Computed properties of RbLiCdO2 (P3m1)

This crystal was modelled from NaLiCdO2 (P3m1; itself a constructed crystal) by replacing Na by Rb.

How was it computed?
The geometry is from r2SCAN (VASP, 520 eV cutoff) under symmetry constraints. Single-point runs followed with the hybrid HSE06 (Quantum ESPRESSO).

Computing times, on virtual CPUs of a shared Intel Xeon server
Method | k-points | One run
r2SCAN (VASP) | 9×9×4 | not given
MVS (VASP) | 9×9×4 | not given
HSE06 (Quantum ESPRESSO) | 5×5×2 | 2.9 min on 12 CPUs
DD-RSH-CAM (VASP) | 5×5×2 | not given
RPA@r2SCAN (VASP) | n/a | not given
One run is the wall time to compute the 5-atom cell from scratch, at fixed geometry with those k-points, plus any analysis of its bands, orbitals and charges, which differs between methods. One run of DD-RSH-CAM (VASP) leaves out the run for its permittivity. The RPA's time for a cell covers about twenty starts of its program, on the primitive cell and several k-meshes, which count as one run.

A mobility here is the drift mobility that phonons alone allow, with no impurities, defects or alloy disorder; a Hall mobility can be 0.6 to 2 times that. It is from the Boltzmann equation at the r2SCAN geometry, with bands fitted to a separate HSE06 run and spin–orbit coupling added. The phonons and couplings are PBEsol's, as the program for them takes no meta-GGA. The phonons are adjusted to match the speeds of sound and zone-centre vibrations of r2SCAN (VASP), and PBEsol's permittivity is lowered by a rule tuned to measured ones. In tests with r2SCAN the mobility was 0.7 to 1.2 times the highest measured one for the purest crystals (Si, Ge, GaAs and InP). Across 33 crystals this ratio was typically 1.3, as it was with PBEsol, and between 0.8 and 5 in four cases out of five. A change of under about 10% can be numerical.

Where are the atoms?
The crystal is trigonal (P3m1). Its primitive cell in POSCAR format:
RbLiCdO2
1.0
3.5439 0 0
-1.7719 3.0691 0
0 0 7.1742
Li O Rb Cd
1 2 1 1
Direct
0.3333 0.6667 0.3224
0.3333 0.6667 0.7189
0.6667 0.3333 0.2894
0 0 0.9994
0.6667 0.3333 0.5944

What does the calculation predict?
Method | Band gap (eV) | Formation energy (eV/atom) | Volume per atom (Å³) | Electron mobility at 300 K (mean over directions), in cm²/(V s)
r2SCAN | 1.74 | −1.452 | 15.61 | 90.1
HSE06 | 2.51 | n/a | n/a | n/a

In r2SCAN the gap is direct; the valence edge is mainly O p; the conduction edge is mainly Cd s, O p and O s. The hybrid DD-RSH-CAM in the program VASP disagrees on the band gap, giving 3.86 eV.

What is known of its stability?
At 0 K, r2SCAN finds no imaginary vibration at the zone centre. The RPA's numerical error is about 5 meV per atom in a crystal with a clear gap and 15 in one without, or at times three times that, so it doesn't resolve smaller differences. In RPA@r2SCAN (VASP), at the r2SCAN geometry, this crystal's formation energy from the elements is −1.469 eV/atom.